Relaxed structures from a DFT study of TiCl4 adsorbed on fluorinated bixbyite In2O3(111), with 10.1 F per nm²

They can include metastable forms and reference structures, such as a clean host or a free molecule. Learned potentials proposed many of the starting structures, and made any amorphous part.

A slab (Cl4F18In48O63Ti), relaxed in r2SCAN+rVV10 with the first 40 atoms held:
134
Lattice="14.3236 0 0 -7.1618 12.4046 0 0 0 30" pbc="T T F"
O -0.072 6.263 5
O 1.769 9.211 5
O -1.705 9.331 5
O 3.417 6.011 5.369
O -3.668 6.436 5.37
O 0.243 12.359 5.369
O 10.505 0.03 5.508
O 8.788 2.981 5.468
O 1.933 3.287 5.507
O 5.347 3.3 5.468
O 7.343 6.12 5.468
O 9.039 9.083 5.508
In -0.003 8.268 5.784
In 6.966 1.944 5.857
In 9.152 5.06 5.857
In 5.36 5.396 5.857
In -1.804 5.543 5.966
In 3.259 8.071 5.965
In -1.462 11.191 5.966
In 10.611 2.016 6.104
In 3.6 2.203 6.105
In 1.517 5.307 6.093
In 7.268 8.181 6.105
In -3.327 8.433 6.094
In 1.802 11.065 6.093
In 0.326 2.225 6.333
In -5.4 11.005 6.333
In 5.066 11.575 6.333
O 1.904 0.682 6.372
O 12.775 1.308 6.37
O 6.798 10.41 6.373
O 5.116 0.781 6.595
O 11.085 4.04 6.595
O 5.277 7.579 6.595
O -0.346 4.232 6.854
O 3.665 9.989 6.854
O -3.326 10.585 6.854
O 1.596 7.308 7.069
O -1.633 7.364 7.07
O 0.03 10.133 7.069
O 5.454 5.048 7.943
O 8.799 5.126 7.923
O 7.236 2.192 7.95
O 10.515 1.807 8.237
O 3.485 2.388 8.236
O 7.457 8.186 8.225
O -3.915 8.277 8.308
O 1.954 4.9 8.364
O 1.958 11.619 8.406
O 0.314 2.008 8.483
O -5.632 11.135 8.467
O 5.297 11.667 8.46
In 10.523 4.017 8.748
In 2.049 0.837 8.814
In 5.363 1.291 8.8
In 12.578 1.342 8.767
In 5.627 7.095 8.793
In 6.853 10.195 8.845
In 7.164 4.102 8.957
In 0.037 4.187 8.972
In -3.631 10.286 8.973
In 3.538 10.317 8.973
In 8.954 6.949 9.079
In 1.801 6.969 9.113
In -2.032 7.392 9.107
In 8.7 1.143 9.202
In 3.82 4.283 9.17
In 0.216 10.445 9.162
O -1.924 3.399 9.524
O 5.163 9.042 9.539
O -3.264 12.331 9.459
O -0.237 6.311 9.563
O -1.66 9.492 9.563
O 6.85 0.072 9.707
O 10.816 5.903 9.727
O 1.807 9.023 9.727
O 3.852 6.454 9.765
O 5.568 3.125 10.007
O 8.909 3.239 9.979
O 7.122 5.953 9.98
O 12.737 0.913 10.845
O 1.692 0.808 10.895
O 7.145 10.434 10.962
O 3.654 10.814 11.03
O 0.193 4.042 11.12
O 8.959 7.633 11.075
O -3.946 10.218 11.125
O 3.34 4.123 11.253
F 1.759 6.371 11.29
O 8.895 0.92 11.421
O -1.924 7.438 11.405
O 0.068 10.439 11.539
In -1.54 2.928 11.634
In -3.758 12.293 11.685
O 5.127 1.007 11.847
In -0.301 6.157 11.775
F 5.884 7.485 11.766
In -1.93 9.474 11.756
In 5.266 9.56 11.764
In -7.12 12.399 11.829
In 6.984 0.077 11.93
In 3.827 6.348 11.928
In -3.717 6.495 11.874
In 1.932 9.498 11.934
In 10.832 0.187 12.105
In 4.936 3.022 12.073
In 9.238 3.012 12.059
In 7.52 6.197 12.065
F -2.148 4.958 12.322
In 8.705 9.346 12.283
F 5.622 5.117 12.387
O 9.221 5.054 12.364
O 3.588 8.366 12.405
O 11.085 2.224 12.548
In 1.701 3.7 12.533
F 0.404 8.034 12.623
F 7.127 2.947 12.707
F 0.031 2.018 12.905
F 2.862 2.087 13.018
F -2.257 11.089 12.986
F -5.482 11.447 13.016
F 5.46 11.765 12.993
F -3.643 8.436 13.068
F 2.421 11.184 13.234
F 6.765 9.537 13.268
F 0.361 5.068 13.468
F 2.988 5.226 13.505
F 8.23 7.551 13.497
F 9.029 2.736 14.296
Cl 7.203 0.434 14.401
Cl 4.979 2.939 14.673
Ti 7.296 2.872 14.913
Cl 7.39 5.108 14.972
Cl 7.458 2.439 17.03

A slab (Cl4F18In48O63Ti), relaxed in r2SCAN+rVV10 with the first 40 atoms held:
134
Lattice="14.3236 0 0 -7.1618 12.4046 0 0 0 30" pbc="T T F"
O -0.072 6.263 5
O 1.769 9.211 5
O -1.705 9.331 5
O 3.417 6.011 5.369
O -3.668 6.436 5.37
O 0.243 12.359 5.369
O 10.505 0.03 5.508
O 8.788 2.981 5.468
O 1.933 3.287 5.507
O 5.347 3.3 5.468
O 7.343 6.12 5.468
O 9.039 9.083 5.508
In -0.003 8.268 5.784
In 6.966 1.944 5.857
In 9.152 5.06 5.857
In 5.36 5.396 5.857
In -1.804 5.543 5.966
In 3.259 8.071 5.965
In -1.462 11.191 5.966
In 10.611 2.016 6.104
In 3.6 2.203 6.105
In 1.517 5.307 6.093
In 7.268 8.181 6.105
In -3.327 8.433 6.094
In 1.802 11.065 6.093
In 0.326 2.225 6.333
In -5.4 11.005 6.333
In 5.066 11.575 6.333
O 1.904 0.682 6.372
O 12.775 1.308 6.37
O 6.798 10.41 6.373
O 5.116 0.781 6.595
O 11.085 4.04 6.595
O 5.277 7.579 6.595
O -0.346 4.232 6.854
O 3.665 9.989 6.854
O -3.326 10.585 6.854
O 1.596 7.308 7.069
O -1.633 7.364 7.07
O 0.03 10.133 7.069
O 7.255 2.233 7.896
O 8.81 5.17 7.918
O 5.392 5.064 7.95
O 10.556 1.837 8.215
O 3.456 2.364 8.196
O 7.45 8.169 8.232
O 1.975 11.636 8.315
O 1.912 4.897 8.412
O -3.923 8.29 8.37
O 0.307 2.018 8.512
O -5.617 11.148 8.487
O 5.316 11.68 8.458
In 2.055 0.85 8.838
In 5.348 1.298 8.76
In 12.574 1.353 8.772
In 10.512 4.046 8.759
In 5.581 7.069 8.832
In 6.844 10.171 8.776
In 7.166 4.104 8.926
In 0.013 4.186 9.026
In -3.588 10.3 8.993
In 3.535 10.341 8.952
In 8.72 1.178 9.064
In 1.768 6.98 9.126
In 8.929 6.955 9.149
In -2.048 7.377 9.138
In 0.237 10.503 9.121
In 3.786 4.239 9.203
O 5.135 9.037 9.49
O 6.855 0.123 9.606
O -1.933 3.416 9.568
O -1.599 9.466 9.568
O -3.277 12.353 9.557
O -0.262 6.281 9.664
O 1.814 9.06 9.69
O 10.799 5.92 9.776
O 3.772 6.395 9.849
O 5.579 3.096 9.909
O 8.913 3.277 9.957
O 7.1 5.928 9.95
O 1.617 0.851 10.94
O 12.67 0.92 10.864
O 7.153 10.392 10.897
O 3.211 3.325 11.019
O 3.682 10.834 10.997
O 9.079 0.88 11.117
O 8.814 7.518 11.217
O -3.831 10.176 11.159
O 0.148 4.003 11.318
F 1.692 6.745 11.363
O 0.148 10.616 11.426
O -1.987 7.436 11.513
F 5.803 7.483 11.575
In -1.677 2.95 11.688
In -1.675 9.469 11.748
In 5.321 9.558 11.733
In 7.208 0.225 11.85
In -3.631 12.244 11.774
In 7.132 12.292 11.777
In -0.291 6.157 11.891
In 1.949 9.642 11.865
O 5.312 0.962 11.986
In 5.017 2.98 11.999
F 5.166 5.129 12.049
In 7.382 5.946 12.046
In 10.561 6.452 11.962
In 3.774 6.642 12.001
In 10.855 0.212 12.057
In 1.639 2.722 12.126
In 9.103 2.953 12.082
F 7.049 3.635 12.171
In 8.787 9.359 12.17
F -2.128 4.955 12.425
O 9.251 4.994 12.462
F 0.21 8.369 12.55
O 3.587 8.602 12.492
O 10.989 2.223 12.661
F -0.166 1.736 12.934
F 2.627 5.014 12.865
F -5.545 11.38 12.947
F 5.454 11.549 12.948
F 2.944 1.355 13.132
F -2.195 10.961 13.052
F 6.956 9.215 13.174
F 2.262 11.384 13.159
F 7.955 1.567 13.322
F -4.061 8.222 13.269
F 6.879 6.347 13.89
F 1.544 3.278 14.218
Cl 0.282 5.901 14.324
Cl 4.505 3.466 14.58
Ti 2.547 4.757 14.814
Cl 3.7 6.709 14.829
Cl 2.135 4.588 16.94

A slab (Cl4F18In48O63Ti), relaxed in r2SCAN+rVV10 with the first 40 atoms held:
134
Lattice="14.3236 0 0 -7.1618 12.4046 0 0 0 30" pbc="T T F"
O -0.072 6.263 5
O 1.769 9.211 5
O -1.705 9.331 5
O 3.417 6.011 5.369
O -3.668 6.436 5.37
O 0.243 12.359 5.369
O 10.505 0.03 5.508
O 8.788 2.981 5.468
O 1.933 3.287 5.507
O 5.347 3.3 5.468
O 7.343 6.12 5.468
O 9.039 9.083 5.508
In -0.003 8.268 5.784
In 6.966 1.944 5.857
In 9.152 5.06 5.857
In 5.36 5.396 5.857
In -1.804 5.543 5.966
In 3.259 8.071 5.965
In -1.462 11.191 5.966
In 10.611 2.016 6.104
In 3.6 2.203 6.105
In 1.517 5.307 6.093
In 7.268 8.181 6.105
In -3.327 8.433 6.094
In 1.802 11.065 6.093
In 0.326 2.225 6.333
In -5.4 11.005 6.333
In 5.066 11.575 6.333
O 1.904 0.682 6.372
O 12.775 1.308 6.37
O 6.798 10.41 6.373
O 5.116 0.781 6.595
O 11.085 4.04 6.595
O 5.277 7.579 6.595
O -0.346 4.232 6.854
O 3.665 9.989 6.854
O -3.326 10.585 6.854
O 1.596 7.308 7.069
O -1.633 7.364 7.07
O 0.03 10.133 7.069
O 7.265 2.195 7.929
O 5.468 5.068 7.936
O 8.814 5.146 7.939
O 10.54 1.808 8.217
O 3.437 2.398 8.203
O 7.484 8.169 8.25
O 1.918 4.922 8.352
O -3.935 8.266 8.379
O 1.968 11.594 8.36
O 0.315 1.997 8.49
O -5.615 11.155 8.477
O 5.305 11.668 8.462
In 5.367 1.302 8.737
In 2.058 0.858 8.833
In 12.583 1.342 8.76
In 10.514 4.022 8.786
In 5.622 7.099 8.784
In 6.869 10.201 8.825
In -3.575 10.304 8.945
In 7.184 4.072 8.966
In 0.024 4.183 8.98
In 3.55 10.308 8.973
In 8.734 1.133 9.124
In 3.789 4.312 9.111
In 1.758 6.987 9.109
In -2.085 7.367 9.145
In 8.946 6.936 9.204
In 0.225 10.45 9.157
O -3.235 12.361 9.45
O -1.924 3.386 9.521
O 5.202 9.049 9.534
O -0.29 6.311 9.583
O -1.628 9.462 9.581
O 6.834 0.079 9.657
O 3.819 6.495 9.728
O 1.811 9.038 9.731
O 5.475 3.12 9.868
O 10.748 5.891 9.863
O 8.935 3.239 10.01
O 7.114 5.921 9.975
O 12.806 0.894 10.85
O 1.809 0.914 10.958
O -3.886 10.273 11.044
O 7.204 10.453 10.956
O 3.715 10.756 11.034
O 0.205 4.021 11.115
O 9.04 0.773 11.184
O 3.32 4.189 11.198
F 1.703 6.428 11.27
O 8.878 7.471 11.371
O -2.016 7.437 11.493
O 0.096 10.488 11.541
In -1.542 2.901 11.638
In -3.633 12.327 11.647
F 5.874 7.414 11.683
In 0.131 0.031 11.818
In -0.353 6.168 11.788
In -1.882 9.472 11.78
In 5.345 9.511 11.766
In 7.081 0.135 11.854
O 5.215 1.092 11.948
F 7.046 3.583 11.89
In 3.759 6.397 11.903
In 1.96 9.534 11.93
In 4.957 3.107 11.959
In 7.386 5.939 12.047
In 10.902 0.143 12.051
In 9.088 2.815 12.146
In 10.585 6.394 12.122
In 8.807 9.443 12.145
F -2.149 4.872 12.202
O 3.612 8.4 12.432
O 11.051 2.165 12.505
In 1.715 3.742 12.536
F 5.389 5.193 12.613
F 0.356 8.094 12.577
O 9.126 4.879 12.725
F 0.097 2.014 12.917
F -2.171 11.163 12.929
F 5.559 11.602 12.936
F -5.425 11.505 12.987
F -3.739 8.809 13.114
F 3.17 2.444 13.223
F 6.999 9.198 13.193
F 2.38 11.255 13.205
F 7.779 1.498 13.291
F 0.276 5.063 13.454
F 2.846 5.332 13.476
F 7.812 6.594 14.03
Cl -3.417 6.362 14.591
Cl 6.784 4.01 14.918
Ti 8.771 5.085 14.884
Cl 9.911 3.168 15.131
Cl 8.74 5.872 16.927
